Relaxed structures: F-43m GaP(110) on C2/c YNbO4(010)

4 cells of GaP(110) on 3 of YNbO4(010), with [1-10] along [102]; the film is strained by +0.2% and −4.2% in the plane and +1.4% along its normal. The learned potential PET-MAD placed the film on the substrate, for up to three pairs of terminations. DFT then relaxed up to 6 Å on each side of the interface, with the rest of the substrate held and the rest of the film rigid, and the same atoms of each slab alone.

The interface (40 Ga, 24 Nb, 96 O, 40 P and 24 Y atoms), relaxed in r2SCAN+rVV10:
224
Lattice="5.4743 5.2699 0 -9.7445 5.2699 0 0 0 53.76" pbc="T T F"
O -4.921 4.184 6.556
O 0.152 4.184 6.556
O -6.953 6.367 6.554
O -1.88 6.367 6.554
O 3.193 6.367 6.554
O -4.519 9.454 6.556
Y -3.603 2.636 7.545
Y 1.469 2.636 7.545
Y -3.202 7.906 7.545
Nb -5.94 5.272 7.61
Nb -0.867 5.273 7.61
Nb 4.206 5.273 7.61
O -0.041 1.264 8.437
O -7.162 4.005 8.431
O -2.088 4.005 8.431
O 2.984 4.005 8.431
O -4.713 6.534 8.437
O 0.36 6.534 8.437
O -4.572 3.956 9.243
O 0.501 3.956 9.243
O -7.303 6.584 9.243
O -2.23 6.584 9.243
O 2.843 6.584 9.243
O -4.171 9.226 9.243
Nb -8.476 5.271 10.018
Nb -3.404 5.271 10.018
Nb 1.669 5.271 10.018
Y -1.066 2.635 10.266
Y -5.737 7.906 10.266
Y -0.665 7.906 10.266
O 0.061 0.844 11.142
O -7.269 4.426 11.14
O -2.196 4.426 11.14
O 2.877 4.426 11.14
O -4.61 6.114 11.142
O 0.463 6.114 11.142
O -2.41 1.791 12.026
O -4.798 3.478 12.026
O 0.274 3.479 12.026
O -7.081 7.061 12.026
O -2.008 7.061 12.026
O -4.397 8.749 12.026
Y -5.94 5.27 12.924
Y -0.867 5.27 12.924
Y 4.206 5.27 12.924
Nb -3.604 2.635 13.166
Nb 1.469 2.635 13.166
Nb -3.203 7.905 13.166
O 0.308 1.34 13.986
O -2.443 3.93 13.986
O 2.63 3.93 13.986
O -4.363 6.609 13.986
O 0.71 6.609 13.986
O -2.042 9.2 13.986
O -2.228 1.339 14.68
O -4.98 3.93 14.68
O 0.093 3.93 14.68
O -6.9 6.609 14.68
O -1.827 6.609 14.68
O -4.578 9.2 14.68
Nb -1.068 2.635 15.5
Nb -5.739 7.905 15.5
Nb -0.666 7.905 15.5
Y -8.476 5.27 15.742
Y -3.403 5.27 15.742
Y 1.67 5.27 15.742
O 0.127 1.791 16.64
O -2.262 3.478 16.64
O 2.811 3.479 16.64
O -4.545 7.061 16.64
O 0.528 7.061 16.64
O -1.861 8.749 16.64
O -4.745 4.426 17.49
O 0.327 4.426 17.49
O -7.134 6.114 17.49
O -2.061 6.114 17.49
O 3.012 6.114 17.49
O -4.344 9.696 17.49
Y -3.604 2.635 18.388
Y 1.469 2.635 18.388
Y -3.203 7.905 18.388
Nb -5.94 5.27 18.629
Nb -0.867 5.27 18.629
Nb 4.206 5.27 18.629
O -0.108 1.296 19.449
O -7.101 3.974 19.449
O -2.028 3.975 19.449
O 3.045 3.975 19.449
O -4.779 6.565 19.449
O 0.294 6.565 19.449
O -4.564 3.974 20.144
O 0.509 3.975 20.144
O -7.316 6.565 20.144
O -2.243 6.565 20.144
O 2.83 6.565 20.144
O -4.163 9.244 20.144
Nb -8.476 5.27 20.964
Nb -3.403 5.27 20.964
Nb 1.67 5.27 20.964
Y -1.068 2.635 21.205
Y -5.739 7.905 21.205
Y -0.666 7.905 21.205
O 0.074 0.844 22.103
O -7.282 4.426 22.103
O -2.209 4.426 22.103
O 2.864 4.426 22.103
O -4.598 6.114 22.103
O 0.475 6.114 22.103
O -2.404 1.752 22.94
O -4.801 3.488 22.927
O -2.01 7.073 22.949
O 0.289 3.46 22.999
O -7.086 7.065 23.017
O -4.409 8.775 22.984
Y -0.844 5.266 23.823
Y -5.963 5.277 23.853
Y 4.208 5.268 23.896
Nb -3.609 2.617 24.044
Nb -3.202 7.916 24.095
Nb 1.473 2.637 24.174
O -2.375 3.89 24.798
O -4.409 6.624 24.843
O 0.681 6.613 24.864
O -2.043 9.221 24.929
O 0.282 1.338 24.987
O 2.68 3.915 24.953
O -2.312 1.348 25.647
O -4.891 3.917 25.554
O -1.905 6.62 25.564
O 0.169 3.92 25.667
O -6.968 6.64 25.749
O -4.512 9.175 25.743
Nb -0.655 7.899 26.332
Nb -1.105 2.655 26.42
Y -3.379 5.246 26.439
Nb -5.74 7.918 26.543
Y 1.634 5.304 26.733
Y -8.492 5.297 26.8
O -2.17 3.718 27.406
O -4.591 6.715 27.507
O 0.254 6.886 27.464
O 2.989 3.694 27.61
O -1.564 8.925 27.592
O -0.137 1.64 27.696
P -0.082 4.449 29.317
P -2.894 1.689 29.355
P -6.828 6.084 29.435
P -3.982 8.891 29.446
Ga -0.659 2.213 29.636
Ga -4.609 6.67 29.581
Ga -1.704 9.084 29.635
Ga 2.011 4.883 30.078
Ga -3.798 2.874 31.195
P -3.398 5.237 31.154
Ga -1.068 5.509 31.198
P -0.62 7.819 31.274
P 0.123 1.264 31.598
Ga -7.36 6.783 31.569
Ga -4.543 9.538 31.578
P 2.968 3.753 31.743
P -3.044 1.977 33.312
P -0.314 4.61 33.31
Ga -4.132 6.123 33.292
Ga -1.395 8.755 33.332
Ga -0.762 2.318 33.444
P -6.417 5.772 33.418
P -3.674 8.427 33.413
Ga 1.974 4.945 33.463
P 0.149 1.238 35.325
Ga -3.811 2.892 35.324
P 2.886 3.873 35.325
P -3.355 5.19 35.325
Ga -1.073 5.527 35.324
Ga -7.314 6.844 35.324
P -0.618 7.825 35.325
Ga -4.577 9.479 35.324
P -2.972 1.897 37.274
Ga -0.69 2.233 37.273
P -0.234 4.532 37.274
Ga 2.047 4.868 37.273
P -6.475 5.849 37.274
Ga -4.194 6.185 37.273
P -3.738 8.484 37.274
Ga -1.457 8.82 37.273
P 0.149 1.238 39.223
Ga -3.811 2.892 39.222
P 2.886 3.873 39.223
P -3.355 5.19 39.223
Ga -1.073 5.527 39.222
Ga -7.314 6.844 39.222
P -0.618 7.825 39.223
Ga -4.577 9.479 39.222
P -2.972 1.897 41.172
Ga -0.69 2.233 41.171
P -0.234 4.532 41.172
Ga 2.047 4.868 41.171
P -6.475 5.849 41.172
Ga -4.194 6.185 41.171
P -3.738 8.484 41.172
Ga -1.457 8.82 41.171
P 0.132 1.257 43.136
Ga -3.821 2.909 43.091
P 2.869 3.892 43.136
P -3.372 5.21 43.136
Ga -1.083 5.544 43.091
Ga -7.324 6.862 43.091
P -0.634 7.845 43.136
Ga -4.587 9.497 43.091
P -2.98 1.895 45.037
P -0.243 4.531 45.037
P -6.483 5.848 45.037
P -3.746 8.483 45.037
Ga -0.693 2.227 45.144
Ga 2.044 4.862 45.144
Ga -4.197 6.179 45.144
Ga -1.46 8.814 45.144
Ga -4.071 3.173 46.626
Ga -1.334 5.808 46.626
Ga -7.575 7.125 46.626
Ga -4.838 9.76 46.626
P 0.019 1.363 47.242
P 2.756 3.998 47.242
P -3.485 5.315 47.242
P -0.748 7.95 47.242

The strained slab of F-43m GaP(110) alone (40 Ga and 40 P atoms), relaxed in r2SCAN+rVV10:
80
Lattice="5.4743 5.2699 0 -9.7445 5.2699 0 0 0 32" pbc="T T F"
P -3.093 2.012 6.989
P -0.356 4.647 6.989
P -6.597 5.964 6.989
P -3.86 8.599 6.989
Ga -0.944 2.505 7.614
Ga 1.793 5.14 7.614
Ga -4.447 6.457 7.614
Ga -1.71 9.092 7.614
Ga -3.796 2.871 9.088
Ga -1.059 5.506 9.089
Ga -7.3 6.824 9.089
Ga -4.563 9.459 9.088
P 0.153 1.226 9.195
P 2.89 3.861 9.195
P -3.351 5.178 9.195
P -0.613 7.813 9.195
P -2.978 1.906 11.101
Ga -0.687 2.237 11.149
P -0.241 4.541 11.101
Ga 2.05 4.872 11.149
P -6.482 5.858 11.101
Ga -4.191 6.189 11.149
P -3.745 8.493 11.101
Ga -1.454 8.824 11.149
P 0.158 1.229 13.076
Ga -3.801 2.882 13.075
P 2.895 3.864 13.076
P -3.346 5.181 13.076
Ga -1.064 5.517 13.075
Ga -7.305 6.835 13.075
P -0.609 7.816 13.076
Ga -4.568 9.47 13.075
P -2.962 1.887 15.025
Ga -0.681 2.224 15.024
P -0.225 4.522 15.025
Ga 2.056 4.859 15.024
P -6.466 5.84 15.025
Ga -4.185 6.176 15.024
P -3.729 8.475 15.025
Ga -1.447 8.811 15.024
P 0.158 1.229 16.974
Ga -3.801 2.882 16.973
P 2.895 3.864 16.974
P -3.346 5.181 16.974
Ga -1.064 5.517 16.973
Ga -7.305 6.835 16.973
P -0.609 7.816 16.974
Ga -4.568 9.47 16.973
P -2.962 1.887 18.923
Ga -0.681 2.224 18.922
P -0.225 4.522 18.923
Ga 2.056 4.859 18.922
P -6.466 5.84 18.923
Ga -4.185 6.176 18.922
P -3.729 8.475 18.923
Ga -1.447 8.811 18.922
Ga -3.811 2.9 20.842
Ga -1.074 5.535 20.842
Ga -7.315 6.852 20.842
Ga -4.578 9.487 20.842
P 0.141 1.248 20.887
P 2.878 3.883 20.887
P -3.362 5.2 20.887
P -0.625 7.835 20.887
P -2.97 1.886 22.788
P -0.233 4.521 22.788
P -6.474 5.839 22.788
P -3.737 8.474 22.788
Ga -0.684 2.218 22.895
Ga 2.053 4.853 22.895
Ga -4.188 6.17 22.895
Ga -1.451 8.805 22.895
Ga -4.062 3.163 24.377
Ga -1.325 5.798 24.377
Ga -7.566 7.116 24.377
Ga -4.829 9.751 24.377
P 0.028 1.354 24.993
P 2.765 3.989 24.993
P -3.476 5.306 24.993
P -0.739 7.941 24.993
